Monoclinic Sc6Zr3SO2 from first principles

Sc6Zr3SO2 was modelled from Sc2ZrO (Cmmm; itself a constructed crystal) by replacing 33.3% of the O by S in an ordered pattern.

We optimised the atoms and lattice with plane-wave r2SCAN in our DFT code, keeping the symmetry. For comparison we relaxed it with the hybrid HSE06 (our DFT code), PBEsol (our DFT code) and the machine-learned potential MACE-MPA-0.

Computing times, on virtual CPUs of a shared AMD EPYC server
Method | k-points | One run
r2SCAN (our DFT code) | 5×5×5 | 1.8 min on 1 CPU
PBEsol (our DFT code) | 5×5×5 | 72 s on 1 CPU
r2SCAN+D3(BJ) (our DFT code) | 5×5×5 | 66 s on 1 CPU
mBEEF (VASP) | 5×5×5 | not given
HSE06 (our DFT code) | 5×5×5 | 1.8 min on 6 CPUs
MACE-MPA-0 | n/a | under 1 s on 1 CPU
One run is the wall time to compute the 12-atom cell from scratch, at fixed geometry with those k-points, plus any analysis of its bands, orbitals and charges, which differs between methods.

The formation energy's elemental references include the S8 molecule. HSE06 tends to make a metal's bands too wide and its moments too large, so a GGA is often nearer to measurement. The density of states is a broadened average over interpolated bands, and can be 20% or more from the value at the Fermi level itself.

The crystal is monoclinic, C2/m (No. 12), with a = 8.243 Å, b = 9.316 Å, c = 5.962 Å, β = 93.1°. Its sites are S 2a (0, 0, 0); O 4i (0.334, 0, 0.336); Sc 4h (0, 0.347, 1/2), 8j (0.181, 0.173, 0.192); Zr 4i (0.175, 0, 0.663), 2b (0, 1/2, 0).

Property | r2SCAN | HSE06 | PBEsol | MACE-MPA-0
Formation energy (eV/atom) | −1.341 | −1.281 | −1.276 | −1.249
Volume per atom (Å³) | 19.05 | 19.03 | 18.35 | 18.77
Bulk modulus (GPa) | 90 | 96 | 90 | 93
Density of states within 0.4 eV of E_F (states/eV per atom) | 0.86 | 0.60 | 0.96 | n/a
Shear modulus (GPa) | 43 | 48 | 34 | 35
Debye temperature from elasticity (K) | 389 | 411 | 345 | 353

It has no band gap in r2SCAN, and the states at the Fermi level are mainly Sc d and Zr d. It has none in HSE06 either.

At 0 K, PBEsol finds no imaginary vibration at the zone centre. Its r2SCAN energy of mixing from Sc2ZrO and Sc2ZrS in the Cmmm structure is +29 meV/atom.